Relaxed surfaces of RhSm2Ca5 (C2/m)

Miller indices refer to the conventional cell with roughly a = 16.9 Å, b = 3.9 Å, c = 9.5 Å, beta = 112.0°. A slab's termination, or an adsorbate's site, needn't be the most stable one. Unless it was free, the lattice is the bulk crystal's, which may come from another functional.

A (10-1) slab (15 Ca, 3 Rh and 6 Sm atoms), relaxed in PBEsol:
24
Lattice="3.9004 0 0 0 15.9347 0 0 0 28.645" pbc="T T F"
Ca 0 3.509 7.784
Sm 1.95 0.165 8.458
Ca 0 12.836 9.024
Rh 0 1.534 9.647
Ca 1.95 9.476 9.903
Ca 0 6.144 10.446
Sm 1.95 2.906 10.973
Ca 0 15.559 11.688
Ca 1.95 12.263 12.311
Sm 0 8.952 13.057
Ca 1.95 5.699 13.645
Ca 0 2.366 14.323
Rh 1.95 10.333 14.323
Ca 1.95 14.968 15
Sm 0 11.714 15.588
Ca 1.95 8.403 16.334
Ca 0 5.107 16.957
Sm 1.95 1.826 17.672
Ca 0 14.522 18.199
Ca 1.95 11.19 18.742
Rh 0 3.198 18.998
Ca 0 7.83 19.621
Sm 1.95 4.567 20.187
Ca 0 1.222 20.861

A (20-1) slab (10 Ca, 2 Rh and 4 Sm atoms), relaxed in PBEsol with the first 6 atoms held:
16
Lattice="3.9004 0 0 1.9502 9.8915 0 0 0 29.24" pbc="T T F"
Sm 1.95 7.483 11.955
Ca 3.9 1.278 12.979
Ca 3.9 4.895 14.097
Ca 3.9 8.517 15.143
Ca 1.95 2.247 16.19
Ca 1.95 5.864 17.308
Ca 3.901 2.76 8.03
Ca 3.9 6.442 8.803
Ca 1.95 0.137 9.964
Sm 1.951 3.877 10.928
Rh 3.901 5.687 11.426
Sm 1.95 9.525 18.38
Rh 1.95 1.462 18.861
Sm 3.9 3.261 19.291
Ca 3.9 6.959 20.383
Ca 1.95 0.718 21.461

A (201) slab (30 Ca, 6 Rh and 12 Sm atoms), relaxed in PBEsol:
48
Lattice="3.9004 0 0 0 29.7971 0 0 0 30.2255" pbc="T T F"
Ca 0 4.52 8.059
Sm 1.95 1.108 8.547
Sm 0 15.783 8.616
Ca 1.95 12.394 9.055
Ca 0 27.412 9.099
Ca 0 8.883 9.615
Ca 1.95 24.042 9.908
Rh 0 0.171 10.114
Rh 1.95 14.917 10.174
Ca 0 20.739 10.627
Ca 1.95 5.946 10.857
Ca 0 2.691 11.322
Ca 1.95 17.447 11.361
Sm 0 14.162 11.917
Sm 1.95 29.202 11.861
Ca 1.95 10.854 12.465
Ca 0 25.897 12.601
Sm 1.95 22.534 13.348
Sm 0 7.689 13.388
Ca 0 19.278 14.122
Ca 1.95 4.364 14.187
Ca 0 1.136 14.782
Ca 1.95 15.951 14.775
Rh 1.95 6.963 15.113
Rh 0 21.862 15.113
Ca 0 12.79 15.444
Ca 1.95 27.773 15.451
Ca 1.95 9.563 16.039
Ca 0 24.445 16.103
Sm 0 6.237 16.838
Sm 1.95 21.189 16.877
Ca 0 17.826 17.625
Ca 1.95 3.072 17.76
Sm 0 29.562 18.309
Sm 1.95 14.521 18.365
Ca 0 11.236 18.904
Ca 1.95 26.276 18.864
Ca 1.95 7.98 19.368
Ca 0 22.984 19.599
Rh 0 13.756 20.111
Rh 1.95 28.806 20.052
Ca 1.95 19.681 20.318
Ca 0 5.044 20.61
Ca 0 16.311 21.126
Ca 1.95 1.532 21.171
Sm 0 27.941 21.61
Sm 1.95 12.818 21.678
Ca 0 9.407 22.167

A (100) slab (10 Ca, 2 Rh and 4 Sm atoms), relaxed in PBEsol with the first 7 atoms held:
16
Lattice="3.9004 0 0 0 9.3378 0 0 0 29.982" pbc="T T F"
Ca 0 1.636 12.208
Ca 1.95 4.774 13.391
Ca 0 7.887 14.399
Ca 1.95 1.687 15.583
Sm 0 4.832 16.704
Rh 1.95 3.323 17.822
Ca 1.95 7.992 17.822
Ca 0 7.671 7.794
Sm 1.95 1.566 8.901
Rh 0 0.046 9.901
Ca 0 4.708 10.1
Sm 1.95 7.85 11.039
Sm 0 1.8 18.925
Ca 1.95 4.984 20.008
Ca 0 8.129 21.154
Ca 1.95 1.907 22.038
